Relaxed surfaces of Zr7Se8S6 (P-3)

Miller indices refer to the conventional cell with roughly a = 9.9 Å, c = 6.0 Å. A slab's termination, or an adsorbate's site, needn't be the most stable one. Unless it was free, the lattice is the bulk crystal's, which may come from another functional.

A (30-31) slab (42 S, 56 Se and 49 Zr atoms), relaxed in r2SCAN+rVV10 with the first 49 atoms held:
147
Lattice="9.9407 0 0 4.9704 20.147 0 0 0 34.9996" pbc="T T F"
S 2.128 1.68 14.527
Zr 11.329 6.779 14.72
S 10.69 11.901 14.847
Zr 4.97 10.045 14.905
S 9.191 8.189 14.963
Zr 8.553 13.311 15.09
S 7.813 18.41 15.283
Se 6.436 14.943 15.353
Zr 5.698 19.871 15.438
Se 9.941 4.62 15.516
S 8.562 1.125 15.701
Zr 7.825 6.241 15.859
Se 7.165 11.176 15.91
Se 5.699 7.829 16.196
Se 14.182 17.75 16.209
Se 12.716 14.404 16.495
Zr 12.056 19.339 16.546
S 6.349 4.307 16.704
Se 4.97 0.812 16.89
Zr 4.243 5.709 16.967
S 2.128 7.169 17.122
Se 3.504 10.636 17.052
Zr 11.329 12.268 17.315
S 10.69 17.39 17.442
Zr 4.97 15.535 17.5
S 9.191 13.679 17.558
Zr 8.553 18.801 17.685
Se 1.466 0.286 17.948
S 2.842 3.753 17.878
Zr 10.668 5.213 18.033
Se 9.941 10.11 18.11
S 8.562 6.614 18.295
Zr 7.825 11.73 18.454
Se 7.165 16.665 18.505
Se 9.212 3.093 18.804
Se 5.699 13.319 18.791
Zr 7.086 4.681 19.14
Se 12.716 19.893 19.089
S 6.349 9.797 19.299
Se 4.97 6.302 19.484
Zr 4.243 11.198 19.561
Se 13.445 16.126 19.646
S 12.069 12.659 19.716
Zr 11.329 17.758 19.909
S 5.72 2.733 20.036
Zr 9.941 0.877 20.094
S 9.191 19.168 20.152
Zr 3.582 4.143 20.279
S 2.842 9.242 20.472
S 7.68 2.179 7.584
S 4.126 4.056 7.848
Se 3.993 0.625 7.969
Se 7.825 17.702 8.515
Zr 5.692 2.42 8.843
Zr 2.371 2.719 8.798
Se 10.367 4.369 8.834
Se 8.327 14.143 9.288
S 0.769 0.809 9.643
S 4.29 17.16 9.613
Zr 8.868 2.517 9.729
Zr 6.452 15.923 9.765
Zr 9.521 19.016 9.863
S 7.605 7.729 10.147
S 4.005 9.638 10.311
Se 6.835 4.18 10.424
Se 4.927 13.721 10.379
Se 6.789 0.424 10.603
Se 10.712 16.841 10.725
Se 3.781 6.212 10.834
Zr 12.998 15.519 10.858
Se 3.306 2.804 11.18
Zr 5.59 8.068 11.311
Se 10.172 9.967 11.323
Zr 2.218 8.409 11.387
S 11.46 13.467 11.5
Zr 9.254 14.679 11.567
Se 8.305 19.43 12.045
Zr 1.346 1.163 12.094
S 7.155 16.229 12.061
S 9.279 2.634 12.347
Zr 5.067 4.524 12.348
S 10.671 6.441 12.252
Zr 8.778 8.076 12.34
S 7.821 12.822 12.714
Se 6.7 9.729 12.941
Zr 5.741 14.225 12.89
Se 4.888 19.233 12.919
Zr 7.776 0.745 13.191
S 13.615 15.795 13.204
Se 6.902 6.128 13.266
Se 4.187 12.21 13.648
Se 5.731 2.361 13.747
Se 2.936 8.78 13.818
Zr 11.996 13.869 13.96
S 11.322 18.968 14.092
Se 9.914 15.444 14.205
Zr 4.242 0.224 14.406
Se 3.489 5.088 14.482
Se 1.481 5.834 20.517
Zr 10.669 10.698 20.594
Se 9.967 15.625 20.795
S 8.559 12.101 20.908
Zr 7.886 17.2 21.039
Se 2.034 2.142 21.182
Se 9.18 8.561 21.252
Se 5.754 18.859 21.351
Se 8.009 4.794 21.733
Zr 7.135 10.177 21.808
S 6.267 15.274 21.796
Se 8.211 1.193 22.058
Se 5.053 11.836 22.081
Zr 4.2 16.844 22.109
S 12.061 18.247 22.285
Zr 6.133 2.846 22.66
S 4.24 4.481 22.748
Zr 9.844 6.398 22.652
S 5.632 8.288 22.652
Zr 3.625 9.758 22.906
S 12.726 14.84 22.938
Se 11.576 11.639 22.955
Zr 10.628 16.39 23.432
S 8.422 17.602 23.499
Zr 2.752 2.513 23.613
Se 4.74 0.955 23.677
Zr 9.321 2.854 23.688
Se 11.605 8.118 23.819
Zr 6.883 15.55 24.141
Se 1.189 4.71 24.166
Se 9.17 14.228 24.275
Se 8.122 10.498 24.397
Se 8.076 6.742 24.575
Se 5.014 17.348 24.621
S 0.966 1.284 24.689
S 7.306 3.193 24.853
Zr 10.361 12.053 25.137
Zr 13.429 15.146 25.234
Zr 6.043 8.405 25.27
S 4.201 10.113 25.357
S 5.651 13.909 25.387
Se 11.554 16.926 25.711
Se 4.544 6.553 26.166
Zr 2.599 8.203 26.201
Zr 9.219 8.502 26.157
Se 12.056 13.367 26.485
Se 10.918 10.297 27.03
S 10.785 6.866 27.151
S 7.231 8.743 27.415

A (3-2-12) slab (30 S, 40 Se and 35 Zr atoms), relaxed in r2SCAN+rVV10 with the first 49 atoms held:
105
Lattice="11.6483 0 0 -5.3186 20.096 0 0 0 27.7101" pbc="T T F"
Zr 4.747 4.008 11.635
Zr 9.385 5.432 11.619
Zr 6.952 8.335 11.616
Zr 4.526 11.159 11.646
Zr -0.35 16.954 11.625
Zr 0.11 2.584 11.652
Zr -2.776 19.778 11.654
Se 9.733 0.842 11.939
Se 7.377 3.692 11.936
Se 4.882 6.654 11.932
Se 0.011 12.307 12.002
S 2.544 9.583 12.112
S -2.235 15.306 12.073
S -4.69 18.125 12.127
S 1.46 1.275 13.363
S -0.996 4.094 13.417
S 5.874 9.817 13.379
Se 8.407 7.094 13.488
Se 3.536 12.746 13.558
Se 1.041 15.708 13.555
Se -1.316 18.558 13.551
Zr 3.891 8.242 13.844
Zr -3.34 16.816 13.839
Zr 5.875 19.719 13.836
Zr 8.768 2.447 13.866
Zr 1.465 11.066 13.874
Zr -0.967 13.968 13.871
Zr 3.67 15.392 13.855
Se 4.253 3.595 14.222
Se -2.992 12.226 14.159
Se 6.3 15.076 14.156
Se 3.805 18.038 14.152
S 6.785 0.871 14.331
S 2.007 6.594 14.293
S -0.449 9.413 14.347
S 10.116 1.105 15.599
S 0.383 12.659 15.583
S -2.073 15.478 15.637
Se -4.319 18.478 15.708
Se 7.778 4.034 15.778
Se 5.282 6.996 15.774
Se 2.926 9.846 15.771
Zr 5.707 2.354 16.094
Zr 3.275 5.256 16.091
Zr 7.912 6.68 16.075
Zr 0.901 8.104 16.058
Zr -1.531 11.007 16.056
Zr 7.691 13.831 16.086
Zr 2.814 19.626 16.064
Se 8.376 9.606 7.489
S -0.469 6.867 7.726
S 6.159 12.681 7.657
S 4.003 15.661 7.76
Se 2.055 18.96 7.9
Se 0.349 10.114 8.904
Se -2.178 13.141 9.026
Zr -1.779 8.56 9.205
Zr 7.494 11.361 9.229
Zr 4.909 13.924 9.292
Zr 2.705 16.814 9.387
Zr 0.461 5.73 9.537
Zr 0.187 12.53 9.487
Se 0.605 15.377 9.605
Se 2.988 12.332 9.72
S 10.462 3.955 9.842
Se 5.457 9.518 9.773
S -1.496 18.371 9.818
Zr 0.578 19.66 9.779
Se 1.111 0.914 9.889
S 8.031 6.715 9.951
Se 2.299 4.276 10.78
Se 4.701 1.473 11.066
S 8.824 9.947 11.107
S 6.334 12.827 11.137
Se 4.278 15.836 11.26
Se -0.269 7.238 11.38
S 1.743 18.388 11.411
Se 1.28 3.45 16.33
S 5.598 12.396 16.299
Se 3.063 14.948 16.45
S 3.836 0.742 16.603
Se 7.959 9.215 16.644
S 1.006 17.958 16.573
Se -1.288 6.412 16.93
S 4.628 3.973 17.759
Se -0.099 9.775 17.821
Se 7.202 1.17 17.937
S 2.198 6.733 17.868
Zr 6.763 11.125 17.931
S -2.811 12.413 17.892
Se 4.353 18.452 17.99
Se 6.736 15.407 18.105
Zr 0.55 4.958 18.173
Zr -4.494 18.254 18.223
Zr 4.636 13.97 18.324
Zr 2.432 16.861 18.418
Zr 2.79 2.128 18.505
Zr -0.153 19.423 18.481
Se -2.129 17.644 18.684
Se 0.662 0.574 18.807
Se 5.286 11.824 19.81
S 3.338 15.123 19.95
S 1.48 3.822 19.984
S 1.182 18.104 20.053
Se 4.283 1.082 20.221

A (12-30) slab (24 S, 32 Se and 28 Zr atoms), relaxed in r2SCAN+rVV10 with the first 32 atoms held:
84
Lattice="6.0717 0 0 0 26.3007 0 0 0 28.2788" pbc="T T F"
S 4.689 9.644 11.781
S 1.383 23.914 11.93
Zr 0.004 11.801 12.017
Se 4.487 25.966 12.196
S 1.383 13.909 12.364
Zr 3.036 1.879 12.512
S 4.689 16.149 12.661
Se 1.584 4.092 12.829
Zr 6.068 18.257 13.008
S 4.689 6.144 13.095
S 1.383 20.414 13.244
Zr 6.068 8.289 13.433
Se 4.464 22.543 13.597
Se 1.584 10.439 13.691
Zr 0.004 24.667 13.929
Se 4.487 12.653 14.008
Se 1.584 0.498 14.271
Zr 6.068 14.784 14.35
Se 4.487 2.711 14.588
Se 1.608 16.908 14.682
Zr 0.004 4.861 14.846
S 4.689 19.037 15.035
S 1.383 7.007 15.183
Zr 0.004 21.194 15.27
Se 4.487 9.058 15.45
S 1.383 23.302 15.618
Zr 3.036 11.272 15.766
S 4.689 25.542 15.915
Se 1.584 13.485 16.083
Zr 6.068 1.349 16.262
S 4.689 15.537 16.349
S 1.383 3.506 16.498
Se 4.079 20.182 7.301
Se 5.248 10.213 7.552
Se 0.868 24.062 7.703
Zr 5.679 21.951 8.252
S 4.921 0.552 8.535
Zr 0.188 12.299 8.631
S 1.312 14.436 8.58
Se 4.477 16.621 8.89
S 1.064 4.286 9.036
S 4.686 6.896 9.378
Zr 3.349 18.78 9.386
Se 1.364 20.78 9.611
Zr 6.065 2.277 9.731
Zr 5.896 8.916 9.761
Zr 6.003 25.121 9.93
S 1.521 10.989 10.142
S 4.484 23.014 10.058
Se 4.481 13.092 10.268
Se 1.838 0.659 10.447
Zr 0.052 15.342 10.528
Se 4.176 3.555 10.854
Zr 6.046 5.539 10.907
Se 1.563 17.456 10.98
Se 1.594 7.61 11.271
Se 4.366 19.684 11.519
Zr 0.056 21.825 11.699
Zr 6.016 17.626 16.579
Se 1.705 19.767 16.759
Se 4.478 5.541 17.008
Se 4.508 21.995 17.299
Zr 0.025 7.611 17.372
Se 1.896 9.596 17.425
Se 4.234 12.491 17.831
Zr 6.02 24.109 17.75
Se 1.59 0.058 18.011
S 4.551 2.162 18.136
S 1.587 16.437 18.221
Zr 0.069 14.33 18.349
Zr 0.176 4.235 18.518
Zr 0.007 10.874 18.547
Se 4.707 18.671 18.668
S 1.386 6.255 18.901
Zr 2.723 20.671 18.893
S 5.007 8.865 19.243
Se 1.595 22.83 19.389
Zr 5.884 0.851 19.647
S 1.15 12.599 19.744
S 4.759 25.015 19.699
Zr 0.393 17.5 20.027
Se 5.204 15.389 20.576
Se 0.823 2.938 20.727
Se 1.993 19.27 20.978
